Relaxed point defects in MgCrO4 (Cmcm)

Each is one defect in a periodic cell, named by the atoms that it adds and removes. Nearby atoms may have rearranged, and its site needn't be the most stable one. Unless it was free, the lattice is the bulk crystal's, which may come from another functional.

Cr in place of one O atom (Cr17Mg16O63, charge +2, atomic moments summing to 3.6 μB), loosely relaxed in r2SCAN:
96
Lattice="10.969 0 0 5.4845 -8.3127 -6.3436 5.4845 8.3127 -6.3436" pbc="T T T"
Mg 16.328 0.034 -12.584
Cr 13.593 -1.14 -11.106
Cr 19.125 -1.125 -11.099
O 12.187 -0.23 -11.104
O 17.709 -0.232 -11.09
O 14.946 -0.135 -11.111
O 20.488 -0.136 -11.103
O 13.636 -2.066 -9.79
O 19.182 -2.061 -9.791
O 10.813 2.074 -9.785
O 16.413 2.107 -9.801
Mg 16.307 0.019 -9.622
Mg 13.731 -4.092 -9.483
Mg 19.186 -4.089 -9.529
Mg 10.848 0.033 -9.502
O 16.409 -2.006 -9.31
O 13.644 2.161 -9.326
O 10.959 -1.968 -9.064
O 17.888 0.437 -8.474
O 17.826 -3.853 -7.967
Cr 16.477 -2.856 -7.951
O 12.292 0.282 -7.977
O 15.06 0.3 -8.017
Cr 13.663 1.245 -8.005
O 15.094 4.382 -7.976
O 17.842 4.437 -7.995
O 9.594 4.546 -8
Cr 16.443 5.346 -8.042
O 9.607 -3.93 -7.889
O 12.355 -3.888 -7.87
O 15.079 -3.77 -7.857
O 12.341 4.466 -7.903
Cr 10.992 5.462 -7.92
Cr 10.959 -2.972 -7.818
O 9.574 0.111 -7.792
Cr 8.092 0.785 -7.413
O 8.28 2.388 -7.265
O 16.438 6.344 -6.792
O 16.562 -1.845 -6.688
O 13.686 2.178 -6.697
O 10.936 6.327 -6.569
O 8.171 -6.14 -6.548
Mg 16.325 0.174 -6.477
Mg 16.344 -8.279 -6.359
Mg 8.094 -4.114 -6.363
Mg 13.736 -3.95 -6.357
O 11.027 -2.122 -6.369
Mg 8.245 4.211 -6.384
Mg 11.081 0.072 -6.349
Mg 13.702 4.226 -6.339
O 5.329 -6.24 -6.081
O 10.922 -6.194 -6.059
O 13.775 -1.943 -6.094
O 10.939 2.087 -6.073
O 5.435 2.167 -6.094
O 8.148 6.24 -6.073
O 13.69 6.253 -6.067
O 8.443 -2.198 -6.004
O 7.344 0.227 -5.986
Cr 5.382 -5.317 -4.761
Cr 11.012 -5.283 -4.755
O 6.786 -4.4 -4.762
O 12.444 -4.397 -4.756
O 14.989 -4.323 -4.761
O 9.64 -4.232 -4.754
Cr 9.877 -2.281 -4.76
Cr 13.819 -1.023 -4.778
O 9.834 -0.331 -4.751
O 4.277 -0.117 -4.786
O 12.463 -0.054 -4.767
Cr 10.952 3.024 -4.763
Cr 5.473 3.079 -4.765
O 6.9 3.957 -4.762
O 9.55 3.951 -4.762
O 12.344 3.962 -4.765
O 15.075 4.052 -4.761
Cr 8.123 -0.955 -4.744
O 8.442 -2.215 -3.511
O 13.787 -1.944 -3.461
O 7.329 0.188 -3.46
O 10.95 2.091 -3.45
O 5.438 2.157 -3.442
Mg 8.097 -4.128 -3.158
Mg 2.771 -3.947 -3.16
Mg 11.099 0.077 -3.171
O 11.027 -2.116 -3.145
Mg 5.327 0.162 -3.092
O 5.577 -1.853 -2.85
O 2.725 2.175 -2.832
O 8.309 2.387 -2.296
Cr 8.115 0.795 -2.079
O 9.603 0.12 -1.725
O 1.349 0.278 -1.541
O 4.124 0.316 -1.51
Cr 2.714 1.249 -1.519
O 7.009 0.497 -0.945

Cr in place of one O atom (Cr17Mg16O63, charge +4, atomic moments summing to 3.6 μB), loosely relaxed in r2SCAN:
96
Lattice="10.969 0 0 5.4845 -8.3127 -6.3436 5.4845 8.3127 -6.3436" pbc="T T T"
Mg 21.897 0.007 -12.655
Mg 16.407 0.005 -12.625
Cr 13.661 -1.188 -11.104
Cr 19.171 -1.148 -11.105
O 12.268 -0.253 -11.104
O 15.037 -0.222 -11.104
O 17.788 -0.179 -11.105
O 20.556 -0.203 -11.101
O 13.657 -2.126 -9.795
O 19.192 -2.08 -9.792
O 10.895 2.054 -9.788
O 16.356 2.161 -9.82
Mg 16.407 0.012 -9.584
Mg 8.288 -4.11 -9.498
Mg 13.628 -4.127 -9.495
Mg 10.933 0.013 -9.547
Mg 13.517 4.079 -9.5
Mg 8.259 4.153 -9.502
O 13.651 2.091 -9.367
O 16.41 -2.053 -9.285
O 10.918 -2.004 -9.027
O 8.173 2.12 -9.032
O 15.035 0.235 -8.057
Cr 16.4 5.313 -8.097
O 15.029 -3.937 -7.977
O 17.801 -3.942 -8.002
Cr 16.42 -2.982 -7.98
O 12.297 0.22 -8.006
Cr 13.663 1.196 -8.034
O 15.038 4.374 -8.025
O 17.776 4.379 -8.002
O 12.29 -3.928 -7.863
O 9.545 0.162 -7.884
O 17.768 0.155 -7.924
O 9.543 4.371 -7.891
O 12.318 4.369 -7.881
Cr 10.934 5.325 -7.887
O 9.553 -3.929 -7.846
Cr 10.916 -2.989 -7.773
Cr 8.175 1.078 -7.825
O 13.663 -6.185 -6.851
O 16.4 6.303 -6.848
O 16.464 -2.046 -6.661
O 13.675 2.14 -6.729
O 10.926 6.252 -6.579
O 8.162 -6.212 -6.503
Mg 16.225 -0.035 -6.509
Mg 8.033 -4.221 -6.377
Mg 13.743 -4.156 -6.365
Mg 11.186 -0.058 -6.392
O 8.138 1.919 -6.355
Mg 8.15 4.182 -6.367
Mg 13.758 4.205 -6.379
O 10.873 -2.103 -6.347
O 5.407 -6.265 -6.074
O 10.878 -6.155 -6.054
O 13.731 -2.103 -6.074
O 5.458 1.948 -6.063
O 8.173 6.183 -6.068
O 13.712 6.237 -6.077
O 8.287 -2.148 -6.018
O 10.807 1.894 -5.961
Cr 5.41 -5.339 -4.761
Cr 10.918 -5.207 -4.767
O 6.791 -4.366 -4.765
O 12.345 -4.374 -4.762
O 14.992 -4.398 -4.761
O 9.548 -4.041 -4.767
Cr 9.25 -1.977 -4.765
Cr 13.788 -1.191 -4.756
O 4.261 -0.292 -4.757
O 9.685 -0.288 -4.762
Cr 9.203 1.66 -4.778
Cr 5.454 2.901 -4.76
O 6.837 3.859 -4.759
O 15.069 3.883 -4.769
O 12.442 4.05 -4.77
O 12.438 -0.189 -4.746
Cr 11.177 3.008 -4.695
O 9.49 3.645 -4.747
O 8.285 -2.15 -3.515
O 10.821 1.888 -3.486
O 13.738 -2.108 -3.441
O 5.451 1.958 -3.448
O 10.867 -2.117 -3.184
O 8.138 1.899 -3.176
Mg 11.174 -0.085 -3.104
Mg 5.255 -0.031 -3.005
O 5.489 -2.046 -2.859
O 2.703 2.137 -2.797
Cr 8.175 1.072 -1.704
O 6.794 0.156 -1.594
O 9.543 0.15 -1.632
O 1.327 0.221 -1.504
O 4.062 0.236 -1.459
Cr 2.691 1.198 -1.487

Cr in place of one O atom (Cr17Mg16O63, charge +6), loosely relaxed in r2SCAN:
96
Lattice="10.969 0 0 5.4845 -8.3127 -6.3436 5.4845 8.3127 -6.3436" pbc="T T T"
Mg 10.926 -0.034 -12.638
Mg 16.392 -0.019 -12.608
Cr 19.167 -1.242 -11.108
O 17.789 -0.265 -11.099
O 20.55 -0.294 -11.089
O 12.279 -0.079 -11.101
O 15.059 -0.061 -11.089
Cr 13.67 -0.977 -11.032
O 19.182 -2.206 -9.817
O 10.864 2.054 -9.803
O 16.42 2.167 -9.837
O 13.669 -1.756 -9.621
Mg 16.421 0.063 -9.551
Mg 13.615 4.009 -9.556
Mg 10.939 0.04 -9.528
Mg 13.732 -3.663 -9.364
O 13.687 2.027 -9.309
O 8.198 2.068 -9.262
O 16.463 -1.996 -9.191
O 10.892 -1.982 -9.061
O 9.669 4.375 -8.154
Cr 16.447 5.283 -8.059
O 17.801 -3.979 -7.961
O 12.303 0.202 -7.95
O 15.103 0.246 -7.952
Cr 13.686 1.156 -7.962
O 12.394 4.342 -7.956
O 15.116 4.3 -7.993
O 17.887 4.407 -8.013
Cr 11.056 5.325 -8.049
O 9.562 -3.962 -7.915
O 12.323 -3.887 -7.903
O 15.063 -3.89 -7.935
Cr 16.477 -2.966 -7.911
O 6.833 0.297 -7.89
O 9.543 0.27 -7.879
Cr 8.199 1.206 -7.938
Cr 10.901 -2.991 -7.82
O 13.683 -6.153 -7.13
O 16.425 6.259 -6.793
O 13.682 2.113 -6.665
Mg 8.437 4.523 -6.661
O 10.931 6.233 -6.725
O 16.553 -2.09 -6.558
O 8.191 2.335 -6.588
O 8.136 -6.267 -6.517
Mg 8.08 -4.26 -6.374
Mg 13.742 -4.112 -6.379
O 10.872 -2.143 -6.394
Mg 11.095 -0.064 -6.372
Mg 16.312 -0.124 -6.433
Mg 13.697 4.14 -6.403
O 5.357 -6.31 -6.1
O 10.927 -6.202 -6.087
O 13.761 -2.048 -6.101
O 13.7 6.147 -6.088
O 8.297 -2.198 -6.04
O 10.891 1.987 -6.033
O 8.183 6.278 -5.911
O 6.162 1.482 -5.387
Cr 7.713 2.369 -4.862
Cr 5.41 -5.365 -4.797
Cr 10.959 -5.235 -4.81
O 6.821 -4.45 -4.789
O 12.368 -4.363 -4.831
O 15.019 -4.379 -4.83
O 9.591 -4.112 -4.805
Cr 9.272 -2.039 -4.783
Cr 13.772 -1.129 -4.789
O 9.772 -0.452 -4.765
O 4.222 -0.174 -4.754
O 12.415 -0.154 -4.788
O 15.054 3.616 -4.811
O 12.195 3.904 -4.756
Cr 10.877 2.908 -4.732
O 9.227 3.664 -4.729
Cr 5.411 2.75 -4.383
O 6.83 3.826 -4.35
O 8.34 -2.234 -3.498
O 13.753 -2.043 -3.468
O 8.156 1.522 -3.508
O 10.904 1.968 -3.438
Mg 13.735 -4.107 -3.289
Mg 11.147 -0.097 -3.186
O 10.908 -2.159 -3.128
Mg 13.616 4.103 -3.149
O 5.672 -2.051 -3.018
Mg 5.153 -0.147 -2.996
O 5.282 2.093 -2.959
O 2.659 2.062 -2.811
Cr 8.175 0.948 -1.798
O 6.8 0.097 -1.586
O 9.507 0.052 -1.598
O 12.24 0.175 -1.525
Cr 2.645 1.135 -1.489
O 4.019 0.158 -1.441

Cr in place of one O atom (Cr17Mg16O63, charge +8), loosely relaxed in r2SCAN:
96
Lattice="10.969 0 0 5.4845 -8.3127 -6.3436 5.4845 8.3127 -6.3436" pbc="T T T"
Mg 11.003 -0.031 -12.598
Mg 16.458 0.069 -12.626
Cr 19.2 -1.194 -11.102
Cr 13.77 -1.017 -11.101
O 9.603 -0.209 -11.101
O 17.821 -0.234 -11.104
O 12.372 -0.102 -11.101
O 15.135 -0.059 -11.102
O 19.189 -2.127 -9.789
O 13.809 -1.933 -9.774
O 10.951 2.115 -9.808
O 16.578 2.114 -9.776
Mg 11.002 -0.031 -9.605
Mg 16.46 0.069 -9.578
Mg 19.09 -4.14 -9.471
Mg 13.95 -3.853 -9.452
O 11.036 -2.077 -9.358
O 13.69 2.124 -9.396
Mg 14.097 4.058 -9.409
O 16.559 -1.942 -8.923
O 8.281 2.166 -8.889
Cr 11.084 5.374 -8.174
O 9.695 -3.994 -8.097
Cr 11.05 -2.997 -8.05
O 12.332 0.246 -8.082
O 15.079 0.264 -8.075
Cr 13.694 1.218 -8.071
O 9.71 4.439 -8.056
O 12.428 4.424 -8.087
O 12.474 -3.919 -8.047
O 9.577 0.099 -7.937
O 6.874 0.198 -7.875
O 6.945 -3.886 -7.769
O 15.195 -3.875 -7.804
Cr 8.259 1.037 -7.789
O 15.183 4.315 -7.76
O 6.992 4.397 -7.813
Cr 16.536 5.316 -7.809
Cr 16.567 -2.939 -7.686
O 13.763 -6.151 -6.964
O 11.073 6.372 -6.938
O 10.972 -2.07 -6.726
O 13.696 2.133 -6.745
O 8.208 -6.186 -6.466
Mg 11.233 -0.07 -6.493
Mg 16.075 -0.083 -6.461
O 16.52 6.237 -6.503
Mg 8.609 -4.25 -6.447
Mg 13.672 -4.076 -6.372
Mg 13.606 4.172 -6.386
Mg 8.466 4.459 -6.407
O 5.633 -2.047 -6.228
O 11.093 -6.199 -6.083
O 13.734 -2.029 -6.08
O 8.274 1.76 -6.092
O 10.883 1.937 -6.071
O 13.706 6.184 -6.07
O 8.324 6.378 -6.082
O 5.471 -6.199 -6.049
O 8.144 -2.148 -5.994
O 5.762 1.922 -5.963
Cr 5.466 -5.276 -4.757
Cr 11.089 -5.291 -4.758
O 15.073 -4.365 -4.759
O 9.698 -4.32 -4.758
O 12.466 -4.338 -4.76
O 6.907 -4.071 -4.754
Cr 7.172 -2.359 -4.753
Cr 13.665 -1.128 -4.758
O 12.214 -0.263 -4.758
O 6.941 -0.162 -4.756
O 15.015 -0.088 -4.76
Cr 7.314 1.392 -4.756
Cr 10.938 2.883 -4.758
Cr 5.446 3.068 -4.759
O 12.335 3.802 -4.757
O 6.866 3.892 -4.759
O 9.58 3.906 -4.758
O 15.054 3.907 -4.758
O 5.764 1.923 -3.553
O 8.151 -2.151 -3.517
O 13.735 -2.026 -3.435
O 8.274 1.759 -3.421
O 10.882 1.935 -3.446
O 5.636 -2.047 -3.29
Mg 13.671 -4.074 -3.147
Mg 5.105 -0.083 -3.058
Mg 11.232 -0.071 -3.022
O 10.969 -2.071 -2.79
O 2.731 2.133 -2.774
Cr 8.259 1.035 -1.724
O 9.578 0.097 -1.578
O 6.875 0.195 -1.64
O 1.363 0.249 -1.434
O 4.11 0.263 -1.443
Cr 2.726 1.219 -1.446

Cr in place of one O atom (Cr17Mg16O63, charge +3, atomic moments summing to 0.9 μB), loosely relaxed in r2SCAN:
96
Lattice="10.969 0 0 5.4845 -8.3127 -6.3436 5.4845 8.3127 -6.3436" pbc="T T T"
Mg 16.328 0.021 -12.581
Cr 13.605 -1.123 -11.101
Cr 19.137 -1.133 -11.102
O 12.205 -0.205 -11.104
O 17.721 -0.235 -11.105
O 14.961 -0.126 -11.104
O 20.5 -0.146 -11.102
O 19.181 -2.065 -9.789
O 13.64 -2.044 -9.783
O 10.801 2.08 -9.781
O 16.426 2.109 -9.798
Mg 16.326 0.014 -9.629
Mg 13.74 -4.06 -9.493
Mg 19.179 -4.094 -9.532
Mg 10.878 0.034 -9.518
O 16.421 -2.002 -9.292
O 13.648 2.157 -9.331
O 10.956 -1.987 -9.084
O 17.979 0.512 -8.554
O 17.823 -3.851 -7.956
O 12.296 0.276 -7.977
O 15.081 0.303 -8.028
Cr 13.671 1.24 -8.013
O 15.108 4.389 -7.977
O 17.847 4.425 -7.979
O 9.593 4.541 -7.994
Cr 16.457 5.344 -8.03
O 9.615 -3.924 -7.879
O 12.359 -3.896 -7.87
O 15.074 -3.78 -7.86
Cr 16.472 -2.858 -7.937
O 12.342 4.464 -7.905
Cr 10.992 5.459 -7.924
Cr 10.97 -2.974 -7.831
O 9.567 0.119 -7.801
Cr 8.109 0.807 -7.426
O 8.3 2.382 -7.206
O 16.442 6.338 -6.782
O 16.545 -1.85 -6.668
O 13.692 2.171 -6.705
O 10.946 6.324 -6.574
O 8.162 -6.164 -6.528
Mg 8.082 -4.151 -6.364
O 11.039 -2.097 -6.401
Mg 16.269 0.172 -6.448
Mg 8.259 4.249 -6.367
Mg 16.361 -8.274 -6.343
Mg 13.746 -3.923 -6.346
Mg 11.079 0.078 -6.343
Mg 13.697 4.217 -6.332
O 5.312 -6.232 -6.078
O 10.944 -6.204 -6.055
O 13.764 -1.931 -6.079
O 10.928 2.087 -6.073
O 5.451 2.162 -6.089
O 13.702 6.247 -6.07
O 8.158 6.264 -6.072
O 8.435 -2.232 -5.975
O 7.322 0.204 -6.038
Cr 5.372 -5.312 -4.757
Cr 11.022 -5.291 -4.754
O 6.779 -4.397 -4.76
O 12.435 -4.378 -4.753
O 9.64 -4.254 -4.756
O 14.987 -4.306 -4.754
Cr 8.04 -0.994 -4.775
Cr 13.795 -1.01 -4.765
O 9.782 -0.371 -4.761
O 4.247 -0.097 -4.772
O 12.434 -0.05 -4.763
Cr 10.948 3.023 -4.761
Cr 5.48 3.077 -4.759
O 6.901 3.966 -4.759
O 9.557 3.966 -4.759
O 12.344 3.954 -4.761
O 15.075 4.037 -4.756
Cr 9.938 -2.319 -4.744
O 8.472 -2.217 -3.52
O 7.301 0.15 -3.479
O 13.774 -1.921 -3.443
O 10.933 2.088 -3.448
O 5.454 2.152 -3.435
Mg 8.083 -4.132 -3.156
Mg 2.779 -3.916 -3.161
Mg 11.081 0.08 -3.181
O 11.062 -2.102 -3.124
Mg 5.284 0.161 -3.088
O 5.571 -1.857 -2.856
O 2.724 2.174 -2.811
O 8.292 2.358 -2.381
Cr 8.106 0.791 -2.111
O 9.566 0.119 -1.724
O 4.113 0.303 -1.495
O 12.295 0.277 -1.546
Cr 2.702 1.237 -1.507
O 7.022 0.53 -0.963

Cr in place of one O atom (Cr17Mg16O63, charge +5, atomic moments summing to 2.7 μB), loosely relaxed in r2SCAN:
96
Lattice="10.969 0 0 5.4845 -8.3127 -6.3436 5.4845 8.3127 -6.3436" pbc="T T T"
Mg 21.873 -0.036 -12.656
Mg 16.41 -0.015 -12.623
Cr 19.168 -1.224 -11.099
Cr 13.673 -1.036 -11.055
O 9.586 -0.283 -11.083
O 17.793 -0.245 -11.096
O 12.283 -0.13 -11.113
O 15.06 -0.11 -11.091
O 19.17 -2.171 -9.796
O 10.889 2.051 -9.799
O 16.404 2.163 -9.835
O 13.665 -1.86 -9.668
Mg 16.43 0.061 -9.552
Mg 19.083 -4.185 -9.485
Mg 10.956 0.031 -9.535
Mg 13.614 4.025 -9.543
Mg 13.698 -3.785 -9.403
O 8.207 2.03 -9.345
O 13.685 2.038 -9.309
O 16.465 -1.991 -9.208
O 10.893 -1.991 -9.065
O 9.667 4.386 -8.162
Cr 16.446 5.275 -8.062
O 15.103 0.245 -7.964
Cr 8.225 1.187 -8.001
Cr 13.695 1.163 -7.963
O 15.106 4.302 -7.989
O 12.39 4.361 -7.954
O 17.877 4.387 -8.029
Cr 11.044 5.343 -8.042
O 17.786 -3.959 -7.947
O 9.547 -3.949 -7.904
O 12.304 -3.901 -7.909
O 15.046 -3.868 -7.948
Cr 16.457 -2.944 -7.916
O 9.568 0.24 -7.921
O 12.318 0.202 -7.945
O 6.838 0.301 -7.894
Cr 10.896 -2.992 -7.819
O 13.69 -6.15 -7.026
O 16.439 6.245 -6.792
O 13.71 2.119 -6.664
O 8.292 2.319 -6.709
Mg 8.425 4.462 -6.654
O 10.914 6.231 -6.706
O 16.522 -2.047 -6.576
O 8.141 -6.265 -6.506
Mg 8.072 -4.262 -6.372
Mg 13.741 -4.139 -6.388
O 10.867 -2.137 -6.392
Mg 11.105 -0.061 -6.364
Mg 16.31 -0.068 -6.42
Mg 13.678 4.153 -6.393
O 5.396 -6.307 -6.091
O 10.903 -6.196 -6.082
O 13.751 -2.064 -6.069
O 13.701 6.155 -6.07
O 8.287 -2.195 -6.04
O 10.936 1.973 -6.022
O 8.189 6.249 -5.958
O 6.095 1.589 -5.43
Cr 7.819 2.281 -4.943
Cr 5.425 -5.363 -4.791
Cr 10.949 -5.233 -4.806
O 6.826 -4.431 -4.778
O 12.363 -4.369 -4.831
O 15.028 -4.388 -4.831
O 9.587 -4.104 -4.802
Cr 9.267 -2.027 -4.787
Cr 13.771 -1.145 -4.755
O 9.751 -0.433 -4.773
O 14.971 3.715 -4.753
O 12.202 3.931 -4.751
O 4.225 -0.194 -4.726
O 12.405 -0.178 -4.748
Cr 10.905 2.907 -4.725
O 9.281 3.659 -4.742
O 6.807 3.732 -4.494
Cr 5.311 2.787 -4.397
O 8.339 -2.226 -3.501
O 13.751 -2.071 -3.444
O 10.948 1.978 -3.428
Mg 13.736 -4.139 -3.29
O 8.162 1.582 -3.335
O 10.9 -2.16 -3.128
Mg 11.084 -0.081 -3.141
O 5.662 -2.019 -2.999
Mg 5.227 -0.073 -2.973
O 5.283 2.084 -2.975
O 2.644 2.079 -2.795
Cr 8.178 0.982 -1.75
O 9.535 0.068 -1.59
O 6.783 0.117 -1.549
O 12.248 0.172 -1.518
Cr 2.646 1.138 -1.484
O 4.016 0.164 -1.447

Cr in place of one O atom (Cr17Mg16O63, charge +7, atomic moments summing to 0.9 μB), loosely relaxed in r2SCAN:
96
Lattice="10.969 0 0 5.4845 -8.3127 -6.3436 5.4845 8.3127 -6.3436" pbc="T T T"
Mg 11.016 0.004 -12.594
Mg 16.462 0.045 -12.631
Cr 19.217 -1.178 -11.101
Cr 13.768 -1.011 -11.102
O 9.612 -0.181 -11.101
O 17.827 -0.238 -11.103
O 12.379 -0.082 -11.102
O 15.141 -0.069 -11.102
O 19.213 -2.117 -9.791
O 13.799 -1.931 -9.779
O 16.567 2.098 -9.778
O 11.006 2.172 -9.814
Mg 11.015 0.004 -9.607
Mg 16.463 0.046 -9.573
Mg 19.106 -4.131 -9.479
Mg 13.918 -3.861 -9.467
O 11.034 -2.055 -9.351
O 13.732 2.12 -9.384
Mg 14.043 4.081 -9.423
O 16.547 -1.98 -8.989
O 8.271 2.168 -8.884
O 9.679 -3.968 -8.077
O 12.353 0.255 -8.081
Cr 13.724 1.216 -8.057
O 12.425 4.41 -8.07
Cr 11.068 5.354 -8.127
O 12.454 -3.917 -8.048
Cr 11.041 -2.982 -8.047
O 9.604 0.095 -7.973
O 15.104 0.255 -8.041
O 9.688 4.421 -8.03
O 6.885 0.147 -7.918
O 6.941 -3.901 -7.787
O 15.172 -3.891 -7.832
Cr 8.26 1.003 -7.815
O 15.165 4.342 -7.78
O 6.97 4.398 -7.814
Cr 16.525 5.331 -7.812
Cr 16.553 -2.958 -7.732
O 13.753 -6.148 -6.972
O 11.062 6.333 -6.872
O 10.977 -2.057 -6.721
O 13.714 2.139 -6.736
O 8.248 -6.191 -6.476
Mg 11.223 -0.058 -6.506
O 16.518 6.259 -6.509
Mg 8.558 -4.23 -6.433
Mg 13.667 -4.092 -6.376
Mg 16.105 -0.085 -6.404
Mg 13.622 4.18 -6.378
Mg 8.432 4.451 -6.394
O 5.613 -2.066 -6.299
O 11.08 -6.216 -6.079
O 13.706 -2.049 -6.08
O 8.286 1.651 -6.13
O 10.911 1.938 -6.066
O 13.73 6.193 -6.065
O 8.315 6.381 -6.081
O 5.523 -6.142 -6.047
O 8.185 -2.082 -6.004
O 5.776 1.928 -5.97
Cr 11.071 -5.302 -4.758
Cr 5.497 -5.206 -4.76
O 12.454 -4.356 -4.759
O 9.681 -4.325 -4.756
O 15.067 -4.347 -4.76
O 6.898 -3.971 -4.758
Cr 7.21 -2.2 -4.756
Cr 13.623 -1.146 -4.758
O 6.726 -0.253 -4.757
O 12.166 -0.288 -4.758
O 14.944 -0.089 -4.759
Cr 7.316 1.353 -4.757
Cr 10.947 2.887 -4.758
Cr 5.487 3.061 -4.757
O 12.335 3.824 -4.757
O 6.882 3.932 -4.758
O 9.562 3.876 -4.759
O 15.07 3.876 -4.757
O 8.187 -2.084 -3.51
O 5.776 1.929 -3.543
O 13.708 -2.046 -3.434
O 8.287 1.647 -3.384
O 10.911 1.939 -3.449
O 5.614 -2.068 -3.219
Mg 13.667 -4.091 -3.143
Mg 5.135 -0.087 -3.113
Mg 11.223 -0.058 -3.008
O 10.973 -2.057 -2.795
O 2.747 2.14 -2.78
Cr 8.26 1 -1.699
O 6.886 0.144 -1.596
O 9.606 0.094 -1.541
O 4.135 0.254 -1.475
Cr 2.755 1.217 -1.459
O 1.384 0.257 -1.434

Cr in place of one Mg atom (Cr17Mg15O64, charge +4), relaxed in r2SCAN:
96
Lattice="10.969 0 0 5.4845 -8.3127 -6.3436 5.4845 8.3127 -6.3436" pbc="T T T"
O 12.227 -0.207 -11.338
O 20.69 -0.211 -11.328
Cr 13.717 -1.173 -11.176
Cr 19.196 -1.173 -11.179
O 15.071 -0.217 -11.134
O 17.844 -0.215 -11.135
O 19.251 -2.051 -9.851
O 13.66 -2.05 -9.847
O 16.456 2.045 -9.806
O 10.97 2.055 -9.799
Mg 10.967 -0.016 -9.468
Mg 16.457 0.008 -9.481
O 10.962 -2.033 -9.324
O 16.462 -2.039 -9.26
O 8.224 2.125 -9.236
O 13.717 2.124 -9.237
O 9.588 -3.925 -7.986
O 12.351 -3.919 -7.989
Cr 10.967 -2.966 -8
O 9.614 0.224 -7.956
O 12.327 0.216 -7.963
O 6.878 -3.929 -7.928
O 15.063 -3.925 -7.934
Cr 16.457 -2.975 -7.942
O 15.094 0.216 -7.942
O 17.815 0.219 -7.94
Cr 8.224 1.172 -7.932
Cr 13.714 1.167 -7.936
O 6.835 4.444 -7.885
O 9.575 4.381 -7.929
O 12.359 4.377 -7.932
O 15.098 4.449 -7.882
Cr 10.969 5.331 -7.925
Cr 16.453 5.378 -7.914
O 10.967 -2.037 -6.692
O 8.273 -6.177 -6.59
O 13.664 -6.175 -6.595
O 16.454 -2.046 -6.633
O 8.23 2.077 -6.604
O 13.705 2.073 -6.608
O 10.971 6.272 -6.614
O 16.456 6.533 -6.637
Mg 8.293 -4.073 -6.389
Mg 13.649 -4.072 -6.393
Mg 10.969 0.001 -6.348
Mg 16.452 0.001 -6.347
Mg 8.291 4.072 -6.3
Mg 13.647 4.072 -6.305
O 5.483 -6.533 -6.058
O 10.97 -6.272 -6.081
O 8.232 -2.075 -6.088
O 13.709 -2.077 -6.089
O 5.485 2.047 -6.062
O 8.276 6.174 -6.098
O 13.67 6.176 -6.102
O 10.974 2.039 -6.002
Cr 5.486 -5.378 -4.781
Cr 10.972 -5.331 -4.769
O 6.842 -4.45 -4.813
O 9.582 -4.377 -4.762
O 12.365 -4.381 -4.764
O 15.105 -4.444 -4.81
Cr 8.223 -1.168 -4.761
Cr 13.713 -1.171 -4.762
O 4.122 -0.217 -4.755
O 6.843 -0.217 -4.755
Cr 5.483 2.975 -4.752
O 6.877 3.926 -4.76
O 15.062 3.929 -4.765
O 9.61 -0.215 -4.738
O 12.323 -0.224 -4.739
Cr 10.973 2.967 -4.694
O 9.588 3.919 -4.703
O 12.352 3.925 -4.707
O 8.223 -2.124 -3.459
O 13.715 -2.124 -3.458
O 5.479 2.038 -3.435
O 10.978 2.032 -3.371
Mg 8.227 -4.156 -3.175
Mg 13.713 -4.156 -3.175
Mg 5.483 -0.009 -3.216
Mg 10.967 0.016 -3.232
Mg 8.227 4.157 -3.175
Mg 13.712 4.158 -3.175
O 10.968 -2.055 -2.896
O 5.484 -2.046 -2.888
O 2.69 2.053 -2.842
O 8.28 2.052 -2.846
O 4.098 0.215 -1.56
O 6.87 0.217 -1.562
Cr 2.746 1.174 -1.515
Cr 8.223 1.174 -1.518
O 1.252 0.21 -1.363
O 9.715 0.208 -1.359
Mg 5.487 0 -0.003
Cr 10.971 0 -0.005
